Relaxed structures from a DFT study of an adlayer of Me-amd on Al/Ni-terminated NiAl(110)

They can include metastable forms and reference structures, such as a clean host or a free molecule. Learned potentials proposed many of the starting structures, and made any amorphous part.

A slab (56 Al, 32 C, 72 H, 16 N and 56 Ni atoms), relaxed in rev-vdW-DF2 with the first 56 atoms held:
232
Lattice="14.112 0 0 -4.704 11.6418 0 0 0 25" pbc="T T F"
Ni 0 0 6
Ni 7.056 0 6
Al 4.704 0.832 6
Al 11.76 0.832 6
Ni 2.352 1.663 6
Ni 9.408 1.663 6
Al 0 2.495 6
Al 7.056 2.495 6
Ni 4.704 3.326 6
Ni 11.76 3.326 6
Al 2.352 4.158 6
Al 9.408 4.158 6
Ni 0 4.989 6
Ni 7.056 4.989 6
Al -2.352 5.821 6
Al 4.704 5.821 6
Ni 2.352 6.652 6
Ni 9.408 6.652 6
Al 0 7.484 6
Al 7.056 7.484 6
Ni -2.352 8.316 6
Ni 4.704 8.316 6
Al 2.352 9.147 6
Al 9.408 9.147 6
Ni 0 9.979 6
Ni 7.056 9.979 6
Al -2.352 10.81 6
Al 4.704 10.81 6
Ni 3.528 0 8.037
Ni 10.584 0 8.037
Al 1.176 0.832 8.037
Al 8.232 0.832 8.037
Ni 5.88 1.663 8.037
Ni 12.936 1.663 8.037
Al 3.528 2.495 8.037
Al 10.584 2.495 8.037
Ni 1.176 3.326 8.037
Ni 8.232 3.326 8.037
Al -1.176 4.158 8.037
Al 5.88 4.158 8.037
Ni 3.528 4.989 8.037
Ni 10.584 4.989 8.037
Al 1.176 5.821 8.037
Al 8.232 5.821 8.037
Ni -1.176 6.652 8.037
Ni 5.88 6.652 8.037
Al 3.528 7.484 8.037
Al 10.584 7.484 8.037
Ni 1.176 8.316 8.037
Ni 8.232 8.316 8.037
Al -1.176 9.147 8.037
Al 5.88 9.147 8.037
Ni -3.528 9.979 8.037
Ni 3.528 9.979 8.037
Al 1.176 10.81 8.037
Al 8.232 10.81 8.037
Ni 2.359 1.688 9.966
Ni 9.417 1.692 9.961
Al 2.359 4.157 9.991
Al 9.418 4.161 9.994
Al 4.695 5.83 10.04
Ni 2.272 6.64 10.012
Ni 9.341 6.646 10.017
Ni -2.328 8.349 10.044
Ni 4.729 8.353 10.043
Al -2.306 10.852 10.012
Al 4.759 10.855 10.011
Al 4.748 0.888 10.113
Al 11.8 0.887 10.118
Al -0.054 2.465 10.114
Al 7.004 2.469 10.115
Ni 4.703 3.325 10.08
Ni 11.76 3.325 10.079
Ni -0.029 4.961 10.096
Ni 7.027 4.97 10.092
Al -2.356 5.831 10.053
Al -0.036 7.494 10.119
Al 7.029 7.503 10.111
Al 2.296 9.13 10.071
Al 9.356 9.131 10.067
Ni 2.343 11.602 10.068
Ni 9.387 11.605 10.067
Ni 0.021 10.013 10.197
Ni 7.088 10.019 10.208
Ni -3.455 10.001 11.844
Ni 3.623 9.998 11.839
Ni 3.522 0.165 11.945
Ni 1.333 3.259 11.857
Ni 8.393 3.265 11.859
Ni 3.461 4.929 11.94
Ni 10.522 4.93 11.948
Al 3.429 7.479 11.947
Ni 10.584 0.155 11.957
Al 1.203 0.853 11.996
Al 8.273 0.859 11.992
Ni 5.662 6.802 12.018
Al 10.493 7.493 11.966
Al 1.087 5.762 12.113
Al 8.145 5.774 12.104
Ni -1.398 6.801 12.055
Ni 1.169 8.192 12.146
Ni 8.233 8.217 12.143
Al -1.204 4.212 12.168
Al 5.855 4.227 12.162
Ni 5.669 1.806 12.33
Ni 12.729 1.773 12.334
Al -1.149 9.274 12.269
Al 5.92 9.28 12.28
Al 1.245 10.887 12.274
Al 8.321 10.869 12.342
Al 3.421 2.614 13.056
Al 10.468 2.601 13.062
N 7.072 5.016 13.745
N 0.001 4.994 13.76
H 0.879 3.111 13.877
H 7.933 3.127 13.873
H 3.513 9.912 13.903
N -1.497 6.665 14.025
N 5.534 6.655 13.968
N 1.011 7.993 14.135
N 8.078 7.971 14.134
N -0.676 9.539 14.134
H -3.79 9.635 14.095
H -2.047 11.043 14.133
N 1.814 11.087 14.139
H 1.988 4.486 14.244
H 3.899 7.918 14.19
N 6.373 9.499 14.157
H 5.151 11.129 14.209
N 8.847 11.074 14.234
H 1.663 0.978 14.319
H 8.718 0.967 14.329
N 5.815 1.632 14.339
N 12.848 1.626 14.344
H 9.047 4.493 14.265
H 9.493 6.436 14.288
H -3.051 8.005 14.304
C 0.971 4.104 14.36
C 8.026 4.118 14.361
H 2.336 6.391 14.357
C -0.766 5.76 14.605
C 6.292 5.788 14.572
C 2.816 10.213 14.716
H 5.149 3.566 14.826
H 12.165 3.567 14.768
C 4.558 7.3 14.809
C 7.237 8.723 14.818
C 0.203 8.796 14.808
C -1.313 10.621 14.823
C 6.166 0.491 14.905
C 8.859 7.053 14.934
C -2.412 7.353 14.903
C 9.775 10.169 14.888
C 5.779 10.569 14.904
C 13.213 0.511 14.954
C 1.737 7.065 14.974
N 2.88 2.487 15.106
N 9.921 2.481 15.121
H 2.438 9.292 15.149
H -0.615 11.427 15.082
C 1.912 1.428 15.291
C 8.963 1.413 15.305
C 5.591 2.689 15.306
C 12.626 2.714 15.272
H 3.984 6.526 15.318
H 6.524 11.271 15.293
H 0.831 3.965 15.432
H 7.859 3.972 15.428
H 11.099 6.611 15.427
H 8.26 6.369 15.539
H 9.32 9.428 15.55
H -3.617 10.728 15.483
H 3.398 10.738 15.471
H 1.092 6.449 15.604
H 9.504 7.589 15.642
H -1.916 7.997 15.645
H 4.989 7.979 15.557
H 0.979 1.821 15.701
H 8.027 1.794 15.72
H -0.539 3.029 15.718
H 2.407 7.582 15.68
H -1.834 10.293 15.739
H 6.535 2.976 15.782
H 5.17 10.211 15.754
H 2.247 0.617 15.955
H 9.309 0.601 15.962
H 4.923 2.386 16.112
H 11.974 2.435 16.099
C -0.872 5.521 16.091
C 6.208 5.6 16.066
C 2.94 3.265 16.238
N 3.31 4.519 16.224
N 10.346 4.512 16.244
C 9.976 3.257 16.254
H -1.782 4.926 16.267
H 5.294 5.026 16.278
C 7.235 8.796 16.337
C 0.287 8.857 16.322
C 6.156 0.352 16.423
C 13.238 0.449 16.48
H -0.01 5.012 16.532
H 7.066 5.08 16.502
H -1.018 6.459 16.634
H 6.112 6.563 16.575
H 6.224 8.662 16.748
H 1.311 9.079 16.653
H 7.545 9.797 16.657
H 1.823 11.019 16.744
H 5.121 0.454 16.788
H 0.049 7.887 16.772
H 7.892 8.065 16.813
H -0.378 9.607 16.756
H 8.967 11.156 16.845
H 12.208 0.527 16.867
H 6.74 1.125 16.94
H -0.316 1.273 16.941
H 3.481 6.317 17.283
H 10.508 6.308 17.31
C 10.269 5.248 17.495
C 3.234 5.261 17.472
H 2.693 1.531 17.575
H 9.735 1.52 17.587
C 2.551 2.618 17.569
C 9.584 2.606 17.582
H 1.493 2.809 17.822
H 8.522 2.788 17.828
H 2.224 5.245 17.929
H 9.262 5.223 17.957
H 3.941 4.914 18.255
H 10.982 4.903 18.273
H 3.152 3.041 18.384
H 10.176 3.033 18.402

A slab (56 Al, 32 C, 72 H, 16 N and 56 Ni atoms), relaxed in rev-vdW-DF2 with the first 56 atoms held:
232
Lattice="14.112 0 0 -4.704 11.6418 0 0 0 25" pbc="T T F"
Ni 0 0 6
Ni 7.056 0 6
Al 4.704 0.832 6
Al 11.76 0.832 6
Ni 2.352 1.663 6
Ni 9.408 1.663 6
Al 0 2.495 6
Al 7.056 2.495 6
Ni 4.704 3.326 6
Ni 11.76 3.326 6
Al 2.352 4.158 6
Al 9.408 4.158 6
Ni 0 4.989 6
Ni 7.056 4.989 6
Al -2.352 5.821 6
Al 4.704 5.821 6
Ni 2.352 6.652 6
Ni 9.408 6.652 6
Al 0 7.484 6
Al 7.056 7.484 6
Ni -2.352 8.316 6
Ni 4.704 8.316 6
Al 2.352 9.147 6
Al 9.408 9.147 6
Ni 0 9.979 6
Ni 7.056 9.979 6
Al -2.352 10.81 6
Al 4.704 10.81 6
Ni 3.528 0 8.037
Ni 10.584 0 8.037
Al 1.176 0.832 8.037
Al 8.232 0.832 8.037
Ni 5.88 1.663 8.037
Ni 12.936 1.663 8.037
Al 3.528 2.495 8.037
Al 10.584 2.495 8.037
Ni 1.176 3.326 8.037
Ni 8.232 3.326 8.037
Al -1.176 4.158 8.037
Al 5.88 4.158 8.037
Ni 3.528 4.989 8.037
Ni 10.584 4.989 8.037
Al 1.176 5.821 8.037
Al 8.232 5.821 8.037
Ni -1.176 6.652 8.037
Ni 5.88 6.652 8.037
Al 3.528 7.484 8.037
Al 10.584 7.484 8.037
Ni 1.176 8.316 8.037
Ni 8.232 8.316 8.037
Al -1.176 9.147 8.037
Al 5.88 9.147 8.037
Ni -3.528 9.979 8.037
Ni 3.528 9.979 8.037
Al 1.176 10.81 8.037
Al 8.232 10.81 8.037
Ni 0.043 5.024 9.945
Ni 7.099 5.024 9.945
Ni 4.673 3.315 10.017
Ni 11.729 3.315 10.017
Al 2.325 4.147 9.98
Al 9.381 4.147 9.98
Al -2.314 5.915 9.991
Al 4.742 5.915 9.991
Ni 2.367 6.709 9.976
Ni 9.423 6.709 9.976
Al -0.079 7.516 10.049
Al 6.977 7.516 10.049
Al 4.625 0.816 10.082
Al 11.681 0.816 10.082
Al -0.008 2.497 10.067
Al 7.048 2.497 10.067
Al 2.33 9.198 10.07
Al 9.386 9.198 10.07
Al -2.364 10.844 10.107
Al 4.692 10.844 10.107
Ni 7.018 0.024 10.223
Ni 14.074 0.024 10.223
Ni 2.286 1.654 10.18
Ni 9.342 1.654 10.181
Ni -2.393 8.357 10.231
Ni 4.663 8.357 10.231
Ni -0.06 9.987 10.161
Ni 6.996 9.986 10.161
Ni 3.533 5.077 11.737
Ni 10.589 5.077 11.737
Al -1.141 4.261 11.833
Al 5.915 4.261 11.833
Al 1.154 5.925 11.918
Al 8.21 5.925 11.918
Ni 1.1 8.317 11.897
Ni 8.156 8.317 11.897
Ni 5.769 1.688 11.953
Ni 12.825 1.688 11.953
Ni 1.224 3.471 12.034
Ni 8.28 3.471 12.034
Ni -3.481 10 12.018
Ni 3.575 10 12.018
Al 3.523 2.603 12.089
Al 10.579 2.603 12.089
Ni 3.319 0.099 12.247
Ni 10.375 0.099 12.247
Ni -1.317 6.72 12.162
Ni 5.739 6.72 12.162
Al 1.007 10.838 12.213
Al 8.063 10.838 12.213
Al 0.989 1.012 12.395
Al 8.045 1.012 12.395
Al 3.395 7.463 12.414
Al 10.451 7.463 12.414
Al -1.179 9.158 12.558
Al 5.877 9.158 12.558
H 3.239 4.828 13.645
H 10.296 4.828 13.645
H -3.749 9.443 13.704
H 3.306 9.443 13.704
N 4.604 2.475 13.783
N 11.66 2.475 13.783
H 5.103 4.499 13.774
H 12.159 4.5 13.774
N 1.733 3.435 13.948
N 8.789 3.436 13.948
N 1.329 10.145 14.041
N 8.385 10.144 14.041
H -0.598 3.374 14.074
H 6.458 3.374 14.074
N -1.376 6.47 14.143
N 5.68 6.47 14.143
N 3.428 0.576 14.231
N 10.484 0.576 14.231
H 0.651 6.607 14.175
H 7.707 6.608 14.175
H -3.919 11.193 14.15
H 3.137 11.193 14.15
C 5.405 3.564 14.271
C 12.461 3.564 14.271
C 2.727 10.205 14.319
C 9.783 10.204 14.319
N 0.565 1.542 14.448
N 7.621 1.542 14.449
N 3.509 7.147 14.423
N 10.565 7.147 14.423
C 2.592 4.459 14.463
C 9.648 4.459 14.463
C 4.033 1.647 14.689
C 11.089 1.647 14.689
H 0.07 5.016 14.671
H 7.127 5.016 14.67
C -0.13 6.089 14.745
C 6.926 6.09 14.745
N -0.664 9.206 14.703
N 6.392 9.206 14.703
H 2.033 5.317 14.825
H 9.089 5.318 14.824
C 1.155 2.665 14.856
C 8.211 2.665 14.857
C -2.441 6.559 14.916
C 4.615 6.559 14.916
H 1.675 7.942 14.916
H 8.731 7.941 14.917
H -2.298 10.569 14.871
H 4.758 10.569 14.872
H 5.959 0.393 14.976
H 13.014 0.393 14.976
C 0.517 9.709 15.016
C 7.573 9.709 15.016
H 5.294 3.782 15.339
H 12.35 3.782 15.339
H 3.236 4.088 15.263
H 10.291 4.088 15.263
H 2.996 9.927 15.339
H 10.052 9.927 15.339
C -1.928 11.487 15.283
C 5.128 11.487 15.283
C -0.324 0.994 15.449
C 6.732 0.994 15.45
C 2.52 7.478 15.418
C 9.576 7.478 15.418
H -2.459 8.623 15.569
H 4.597 8.623 15.569
H 1.957 0.405 15.744
H 9.013 0.405 15.745
H -0.027 6.391 15.802
H 7.029 6.391 15.802
C -1.437 8.818 15.87
C 5.618 8.818 15.87
H 6.251 1.791 16.012
H 13.307 1.791 16.011
H 2.136 6.617 15.994
H 9.192 6.617 15.994
H -1.227 11.251 16.087
H 5.83 11.251 16.087
H 0.198 0.368 16.2
H 7.255 0.368 16.201
C 3.999 1.929 16.182
C 11.055 1.929 16.183
H 2.91 8.175 16.182
H 9.966 8.175 16.182
C 1.03 3.13 16.305
C 8.086 3.131 16.305
H -1.007 7.926 16.338
H 6.049 7.926 16.338
H 0.051 3.621 16.445
H 7.107 3.621 16.445
C 4.591 6.062 16.357
C 11.648 6.062 16.357
H 2.968 1.935 16.539
H 10.024 1.936 16.539
H 4.458 2.875 16.481
H 11.514 2.875 16.481
H 3.745 5.382 16.516
H 10.802 5.381 16.516
C 0.909 9.795 16.487
C 7.965 9.795 16.487
H 1.791 3.866 16.577
H 8.847 3.867 16.577
H -1.55 5.528 16.634
H 5.506 5.528 16.634
H -1.479 9.576 16.667
H 5.577 9.576 16.667
H 1.925 10.152 16.654
H 8.981 10.152 16.654
H 4.5 1.133 16.751
H 11.556 1.133 16.751
H 1.071 2.303 17.027
H 8.127 2.304 17.027
H 0.797 8.828 16.996
H 7.853 8.828 16.996
H 0.241 10.501 17.006
H 7.298 10.501 17.006
H -2.606 6.882 17.075
H 4.45 6.882 17.075

A slab (56 Al, 32 C, 72 H, 16 N and 56 Ni atoms), relaxed in rev-vdW-DF2 with the first 56 atoms held:
232
Lattice="14.112 0 0 -4.704 11.6418 0 0 0 25" pbc="T T F"
Ni 0 0 6
Ni 7.056 0 6
Al 4.704 0.832 6
Al 11.76 0.832 6
Ni 2.352 1.663 6
Ni 9.408 1.663 6
Al 0 2.495 6
Al 7.056 2.495 6
Ni 4.704 3.326 6
Ni 11.76 3.326 6
Al 2.352 4.158 6
Al 9.408 4.158 6
Ni 0 4.989 6
Ni 7.056 4.989 6
Al -2.352 5.821 6
Al 4.704 5.821 6
Ni 2.352 6.652 6
Ni 9.408 6.652 6
Al 0 7.484 6
Al 7.056 7.484 6
Ni -2.352 8.316 6
Ni 4.704 8.316 6
Al 2.352 9.147 6
Al 9.408 9.147 6
Ni 0 9.979 6
Ni 7.056 9.979 6
Al -2.352 10.81 6
Al 4.704 10.81 6
Ni 3.528 0 8.037
Ni 10.584 0 8.037
Al 1.176 0.832 8.037
Al 8.232 0.832 8.037
Ni 5.88 1.663 8.037
Ni 12.936 1.663 8.037
Al 3.528 2.495 8.037
Al 10.584 2.495 8.037
Ni 1.176 3.326 8.037
Ni 8.232 3.326 8.037
Al -1.176 4.158 8.037
Al 5.88 4.158 8.037
Ni 3.528 4.989 8.037
Ni 10.584 4.989 8.037
Al 1.176 5.821 8.037
Al 8.232 5.821 8.037
Ni -1.176 6.652 8.037
Ni 5.88 6.652 8.037
Al 3.528 7.484 8.037
Al 10.584 7.484 8.037
Ni 1.176 8.316 8.037
Ni 8.232 8.316 8.037
Al -1.176 9.147 8.037
Al 5.88 9.147 8.037
Ni -3.528 9.979 8.037
Ni 3.528 9.979 8.037
Al 1.176 10.81 8.037
Al 8.232 10.81 8.037
Ni 0.085 0.047 10.007
Ni 7.123 0.061 10.017
Al 4.68 0.82 10.044
Al 11.75 0.824 10.037
Al -0.044 2.482 10.045
Al 7.033 2.497 10.032
Al 2.343 4.179 10.032
Al 9.401 4.176 10.002
Ni 0.006 5.033 10.037
Ni 7.076 5.038 10
Al 4.724 5.867 10.043
Al 2.353 9.134 10.016
Al 9.401 9.105 10.049
Ni 4.643 3.287 10.05
Ni 11.695 3.284 10.053
Al -2.362 5.85 10.053
Ni 2.359 6.679 10.15
Ni 9.378 6.657 10.131
Al -0.05 7.453 10.085
Al 7.003 7.452 10.061
Ni -2.366 8.308 10.12
Ni 4.692 8.315 10.085
Ni -0.035 9.941 10.081
Ni 7.017 9.937 10.08
Al -2.294 10.853 10.074
Al 4.746 10.86 10.06
Ni 2.334 1.661 10.227
Ni 9.412 1.677 10.23
Ni 1.1 3.397 11.867
Ni 8.196 3.442 11.86
Al 5.876 4.205 11.917
Ni 3.574 5.031 11.891
Ni 10.54 4.984 11.915
Ni 8.142 8.16 11.945
Ni 1.155 8.289 11.908
Ni -3.45 9.971 11.891
Ni 3.57 9.966 11.883
Al 1.286 10.824 11.891
Al 8.356 10.816 11.855
Ni 12.841 1.648 12.032
Ni 5.807 1.674 11.977
Al -1.239 4.184 11.956
Ni 10.67 0.04 12.086
Al 5.873 9.172 12.139
Ni 3.659 0.009 12.16
Ni -1.309 6.609 12.168
Ni 5.847 6.593 12.215
Al -1.144 9.159 12.195
Al 8.22 0.805 12.335
Al 3.395 2.576 12.325
Al 1.26 5.836 12.346
Al 1.203 0.777 12.409
Al 10.405 2.579 12.422
Al 10.453 7.466 12.433
Al 3.504 7.548 12.505
Al 8.312 5.721 12.722
N 7.198 8.758 13.722
N 0.074 8.686 13.824
H 7.798 10.737 13.777
N 5.6 1.862 13.884
H 9.118 9.537 13.894
N 12.588 1.696 13.965
H 7.341 3.006 14.005
H 5.854 3.906 14.03
H 2.063 9.242 14.044
H 0.885 10.575 13.957
N 10.936 0.145 14.062
H 0.181 2.823 14.077
H 3.958 4.417 14.11
N 4.064 0.188 14.154
H -1.308 3.711 14.228
N -1.215 6.838 14.152
N 6.012 6.886 14.2
H -3.24 9.504 14.209
C 8.104 9.765 14.194
N 8.269 0.94 14.335
N 2.87 2.727 14.272
H 11.16 4.091 14.329
H -0.091 4.793 14.298
N 1.538 5.94 14.346
C 1.075 9.571 14.35
H 4.803 10.385 14.262
N 1.36 1.005 14.419
N 9.783 2.641 14.373
C 6.316 2.969 14.398
C -0.809 2.778 14.526
H 11.229 5.741 14.538
N 3.138 7.567 14.541
N 10.023 7.679 14.461
H 3.032 10.626 14.499
H -2.116 10.512 14.596
C 11.791 0.931 14.699
C 4.884 1.083 14.691
C -0.465 7.78 14.675
C 6.706 7.893 14.657
H 4.357 5.89 14.84
N 8.621 5.885 14.837
H 9.328 11.239 14.753
C 3.563 3.794 14.925
C 5.541 10.863 14.902
C 8.949 1.845 15.026
C 2.065 1.969 15.002
C 0.721 4.967 14.987
C -3.415 8.802 15.044
H 4.567 8.971 14.972
C 2.87 11.552 15.049
H 6.511 0.086 15.075
C 10.6 3.565 15.1
H 5.853 5.038 15.146
C 5.382 6.009 15.144
C -2.008 6.069 15.08
C 2.328 6.673 15.107
C -1.313 10.999 15.12
H 1.234 4.025 15.15
C 0.562 0.236 15.332
C 9.412 6.85 15.302
H 8.079 9.94 15.277
H 6.21 10.115 15.321
H 7.82 4.07 15.415
H 1.071 9.694 15.444
H 6.309 3.039 15.495
H 2.922 4.419 15.544
H -1.505 5.185 15.484
C 3.798 8.427 15.494
H -2.444 8.562 15.478
H -0.742 2.806 15.629
H 4.386 3.456 15.568
H 10.064 4.327 15.65
H -0.662 10.243 15.569
H 11.298 3.087 15.799
H 10.103 9.321 15.809
H 5.047 11.31 15.77
C 8.094 5.01 15.871
H 0.294 5.29 15.944
H -2.309 6.664 15.942
H -0.05 0.867 15.972
H 3.106 9.147 15.965
H -3.543 11.248 16.011
H -1.727 11.56 15.965
C 6.914 8.128 16.142
H 3.201 11.4 16.085
C 11.844 0.863 16.215
C 5.015 1.144 16.21
H 5.387 6.374 16.178
C -0.288 7.882 16.181
H 4.272 7.879 16.316
H 7.221 5.417 16.396
H 7.863 8.62 16.358
H 5.903 1.689 16.537
C 8.753 1.982 16.53
C 1.895 2.213 16.499
H 0.656 8.347 16.462
H 7.485 11.509 16.54
H 5.099 0.13 16.627
C 2.414 6.462 16.619
H -1.084 8.487 16.646
H 6.121 8.752 16.578
H 10.855 0.999 16.654
H 4.148 1.61 16.686
H 12.502 1.608 16.671
H 0.877 2.568 16.724
H 8.812 4.78 16.667
H -0.328 6.898 16.657
H 6.914 7.192 16.7
H 7.731 2.315 16.761
C 9.686 6.923 16.807
H 2.596 2.957 16.887
H 3.418 6.096 16.882
H 9.447 2.707 16.966
H 1.696 5.732 16.996
H 8.885 1.03 17.06
H 2.027 1.285 17.073
H 10.287 6.051 17.112
H 10.248 7.817 17.089
H 2.27 7.396 17.175
H 8.775 6.892 17.413

A slab (56 Al and 56 Ni atoms), relaxed in rev-vdW-DF2 with the first 56 atoms held:
112
Lattice="14.112 0 0 -4.704 11.6418 0 0 0 25" pbc="T T F"
Ni 0 0 6
Ni 7.056 0 6
Al 4.704 0.832 6
Al 11.76 0.832 6
Ni 2.352 1.663 6
Ni 9.408 1.663 6
Al 0 2.495 6
Al 7.056 2.495 6
Ni 4.704 3.326 6
Ni 11.76 3.326 6
Al 2.352 4.158 6
Al 9.408 4.158 6
Ni 0 4.989 6
Ni 7.056 4.989 6
Al -2.352 5.821 6
Al 4.704 5.821 6
Ni 2.352 6.652 6
Ni 9.408 6.652 6
Al 0 7.484 6
Al 7.056 7.484 6
Ni -2.352 8.316 6
Ni 4.704 8.316 6
Al 2.352 9.147 6
Al 9.408 9.147 6
Ni 0 9.979 6
Ni 7.056 9.979 6
Al -2.352 10.81 6
Al 4.704 10.81 6
Ni 3.528 0 8.037
Ni 10.584 0 8.037
Al 1.176 0.832 8.037
Al 8.232 0.832 8.037
Ni 5.88 1.663 8.037
Ni 12.936 1.663 8.037
Al 3.528 2.495 8.037
Al 10.584 2.495 8.037
Ni 1.176 3.326 8.037
Ni 8.232 3.326 8.037
Al -1.176 4.158 8.037
Al 5.88 4.158 8.037
Ni 3.528 4.989 8.037
Ni 10.584 4.989 8.037
Al 1.176 5.821 8.037
Al 8.232 5.821 8.037
Ni -1.176 6.652 8.037
Ni 5.88 6.652 8.037
Al 3.528 7.484 8.037
Al 10.584 7.484 8.037
Ni 1.176 8.316 8.037
Ni 8.232 8.316 8.037
Al -1.176 9.147 8.037
Al 5.88 9.147 8.037
Ni -3.528 9.979 8.037
Ni 3.528 9.979 8.037
Al 1.176 10.81 8.037
Al 8.232 10.81 8.037
Ni 0 0 10.042
Ni 7.056 0 10.042
Ni 2.353 1.663 10.043
Ni 9.409 1.664 10.042
Ni 4.703 3.325 10.042
Ni 11.759 3.326 10.042
Ni 0 4.989 10.042
Ni 7.056 4.989 10.042
Ni 2.352 6.653 10.042
Ni 9.412 6.655 10.043
Ni -2.351 8.316 10.046
Ni 4.704 8.316 10.043
Ni -0.004 9.976 10.042
Ni 7.056 9.978 10.042
Al 4.704 0.83 10.073
Al 11.76 0.831 10.073
Al 0 2.495 10.074
Al 7.056 2.495 10.073
Al 2.352 4.158 10.073
Al 9.408 4.159 10.073
Al -2.352 5.822 10.073
Al 4.704 5.821 10.073
Al -0.001 7.484 10.073
Al 7.057 7.484 10.075
Al 2.35 9.148 10.074
Al 9.409 9.148 10.075
Al -2.353 10.809 10.073
Al 4.704 10.811 10.073
Ni 10.584 0 11.996
Ni 5.879 1.663 11.995
Ni 12.935 1.663 11.995
Ni 1.176 3.326 11.995
Ni 8.233 3.327 11.995
Ni 3.528 4.989 11.996
Ni 10.585 4.991 11.995
Ni -1.175 6.655 11.997
Ni 5.878 6.652 11.996
Ni 1.171 8.315 11.997
Ni 8.235 8.318 11.998
Ni -3.526 9.977 11.999
Ni 3.528 9.979 11.996
Ni -1.178 11.64 11.996
Al 1.175 0.831 12.199
Al 8.232 0.832 12.198
Al 3.528 2.494 12.197
Al 10.584 2.495 12.197
Al -1.176 4.159 12.198
Al 5.88 4.158 12.198
Al 1.176 5.821 12.199
Al 8.232 5.822 12.199
Al 3.526 7.485 12.199
Al 10.583 7.484 12.197
Al -1.177 9.149 12.205
Al 5.88 9.147 12.198
Al 1.175 10.81 12.197
Al 8.233 10.81 12.198
